Relaxed structures from a DFT study of Cr on Cu's site in Cu (Fm-3m)

They can include metastable forms and reference structures, such as a clean host or a free molecule. Learned potentials proposed many of the starting structures, and made any amorphous part.

A periodic cell (CrCu215, net moment 4 μB), relaxed in r2SCAN:
216
Lattice="0 10.7276 10.7276 10.7276 0 10.7276 10.7276 10.7276 0" pbc="T T T"
Cr 0 0 0
Cu 1.815 1.815 0
Cu 3.587 3.587 0
Cu 5.364 5.364 0
Cu 7.14 7.14 0
Cu 8.913 8.913 0
Cu 1.815 0 1.815
Cu 0 1.815 1.815
Cu 3.584 1.794 1.794
Cu 1.794 3.584 1.794
Cu 5.366 3.577 1.79
Cu 3.577 5.366 1.79
Cu 7.15 5.361 1.79
Cu 8.934 7.144 1.794
Cu 5.361 7.15 1.79
Cu 7.144 8.934 1.794
Cu 10.728 8.913 1.815
Cu 8.913 10.728 1.815
Cu 3.587 0 3.587
Cu 1.794 1.794 3.584
Cu 5.366 1.79 3.577
Cu 0 3.587 3.587
Cu 3.579 3.579 3.579
Cu 7.152 3.575 3.575
Cu 1.79 5.366 3.577
Cu 5.364 5.364 3.577
Cu 8.938 5.361 3.577
Cu 7.149 7.149 3.579
Cu 10.728 7.14 3.587
Cu 3.575 7.152 3.575
Cu 5.361 8.938 3.577
Cu 8.934 8.934 3.584
Cu 7.14 10.728 3.587
Cu 10.728 10.728 3.569
Cu 5.364 0 5.364
Cu 3.577 1.79 5.366
Cu 7.15 1.79 5.361
Cu 1.79 3.577 5.366
Cu 5.364 3.577 5.364
Cu 8.938 3.577 5.361
Cu 0 5.364 5.364
Cu 3.577 5.364 5.364
Cu 7.151 5.364 5.364
Cu 10.728 5.364 5.364
Cu 1.79 7.15 5.361
Cu 5.364 7.151 5.364
Cu 8.938 7.15 5.366
Cu 12.517 7.15 5.366
Cu 3.577 8.938 5.361
Cu 7.15 8.938 5.366
Cu 10.728 8.94 5.362
Cu 14.305 8.938 5.366
Cu 5.364 10.728 5.364
Cu 8.94 10.728 5.362
Cu 12.515 10.728 5.362
Cu 7.15 12.517 5.366
Cu 10.728 12.515 5.362
Cu 8.938 14.305 5.366
Cu 7.14 0 7.14
Cu 8.934 1.794 7.144
Cu 7.149 3.579 7.149
Cu 10.728 3.587 7.14
Cu 0 7.14 7.14
Cu 3.579 7.149 7.149
Cu 1.794 8.934 7.144
Cu 3.587 10.728 7.14
Cu 5.361 1.79 7.15
Cu 3.575 3.575 7.152
Cu 1.79 5.361 7.15
Cu 5.364 5.364 7.151
Cu 8.938 5.366 7.15
Cu 12.517 5.366 7.15
Cu 7.152 7.152 7.152
Cu 10.728 7.152 7.152
Cu 14.303 7.152 7.152
Cu 5.366 8.938 7.15
Cu 8.94 8.94 7.152
Cu 12.515 8.94 7.152
Cu 16.089 8.938 7.15
Cu 7.152 10.728 7.152
Cu 10.728 10.728 7.151
Cu 14.303 10.728 7.152
Cu 5.366 12.517 7.15
Cu 8.94 12.515 7.152
Cu 12.515 12.515 7.152
Cu 7.152 14.303 7.152
Cu 10.728 14.303 7.152
Cu 8.938 16.089 7.15
Cu 8.913 0 8.913
Cu 7.144 1.794 8.934
Cu 10.728 1.815 8.913
Cu 5.361 3.577 8.938
Cu 8.934 3.584 8.934
Cu 3.577 5.361 8.938
Cu 7.15 5.366 8.938
Cu 10.728 5.362 8.94
Cu 14.305 5.366 8.938
Cu 1.794 7.144 8.934
Cu 5.366 7.15 8.938
Cu 8.94 7.152 8.94
Cu 12.515 7.152 8.94
Cu 16.089 7.15 8.938
Cu 0 8.913 8.913
Cu 3.584 8.934 8.934
Cu 7.152 8.94 8.94
Cu 10.728 8.94 8.94
Cu 14.303 8.94 8.94
Cu 1.815 10.728 8.913
Cu 5.362 10.728 8.94
Cu 8.94 10.728 8.94
Cu 12.515 10.728 8.94
Cu 16.093 10.728 8.94
Cu 7.152 12.515 8.94
Cu 10.728 12.515 8.94
Cu 14.303 12.515 8.94
Cu 5.366 14.305 8.938
Cu 8.94 14.303 8.94
Cu 12.515 14.303 8.94
Cu 7.15 16.089 8.938
Cu 10.728 16.093 8.94
Cu 8.913 1.815 10.728
Cu 7.14 3.587 10.728
Cu 10.728 3.569 10.728
Cu 5.364 5.364 10.728
Cu 8.94 5.362 10.728
Cu 12.515 5.362 10.728
Cu 3.587 7.14 10.728
Cu 7.152 7.152 10.728
Cu 10.728 7.151 10.728
Cu 14.303 7.152 10.728
Cu 1.815 8.913 10.728
Cu 5.362 8.94 10.728
Cu 8.94 8.94 10.728
Cu 12.515 8.94 10.728
Cu 16.093 8.94 10.728
Cu 3.569 10.728 10.728
Cu 7.151 10.728 10.728
Cu 10.728 10.728 10.728
Cu 14.304 10.728 10.728
Cu 17.886 10.728 10.728
Cu 5.362 12.515 10.728
Cu 8.94 12.515 10.728
Cu 12.515 12.515 10.728
Cu 16.093 12.515 10.728
Cu 7.152 14.303 10.728
Cu 10.728 14.304 10.728
Cu 14.303 14.303 10.728
Cu 8.94 16.093 10.728
Cu 12.515 16.093 10.728
Cu 10.728 17.886 10.728
Cu 7.15 5.366 12.517
Cu 10.728 5.362 12.515
Cu 5.366 7.15 12.517
Cu 8.94 7.152 12.515
Cu 12.515 7.152 12.515
Cu 7.152 8.94 12.515
Cu 10.728 8.94 12.515
Cu 14.303 8.94 12.515
Cu 5.362 10.728 12.515
Cu 8.94 10.728 12.515
Cu 12.515 10.728 12.515
Cu 16.093 10.728 12.515
Cu 7.152 12.515 12.515
Cu 10.728 12.515 12.515
Cu 14.303 12.515 12.515
Cu 17.871 12.521 12.521
Cu 8.94 14.303 12.515
Cu 12.515 14.303 12.515
Cu 16.089 14.305 12.517
Cu 19.661 14.311 12.521
Cu 10.728 16.093 12.515
Cu 14.305 16.089 12.517
Cu 12.521 17.871 12.521
Cu 14.311 19.661 12.521
Cu 8.938 5.366 14.305
Cu 7.152 7.152 14.303
Cu 10.728 7.152 14.303
Cu 5.366 8.938 14.305
Cu 8.94 8.94 14.303
Cu 12.515 8.94 14.303
Cu 7.152 10.728 14.303
Cu 10.728 10.728 14.304
Cu 14.303 10.728 14.303
Cu 8.94 12.515 14.303
Cu 12.515 12.515 14.303
Cu 16.089 12.517 14.305
Cu 19.661 12.521 14.311
Cu 10.728 14.303 14.303
Cu 14.303 14.303 14.303
Cu 17.876 14.307 14.307
Cu 12.517 16.089 14.305
Cu 16.091 16.091 14.305
Cu 14.307 17.876 14.307
Cu 12.521 19.661 14.311
Cu 8.938 7.15 16.089
Cu 7.15 8.938 16.089
Cu 10.728 8.94 16.093
Cu 8.94 10.728 16.093
Cu 12.515 10.728 16.093
Cu 10.728 12.515 16.093
Cu 14.305 12.517 16.089
Cu 12.517 14.305 16.089
Cu 16.091 14.305 16.091
Cu 14.305 16.091 16.091
Cu 17.878 16.091 16.091
Cu 16.091 17.878 16.091
Cu 10.728 10.728 17.886
Cu 12.521 12.521 17.871
Cu 14.307 14.307 17.876
Cu 16.091 16.091 17.878
Cu 17.876 17.876 17.876
Cu 19.661 19.661 17.871
Cu 14.311 12.521 19.661
Cu 12.521 14.311 19.661
Cu 19.661 17.871 19.661
Cu 17.871 19.661 19.661
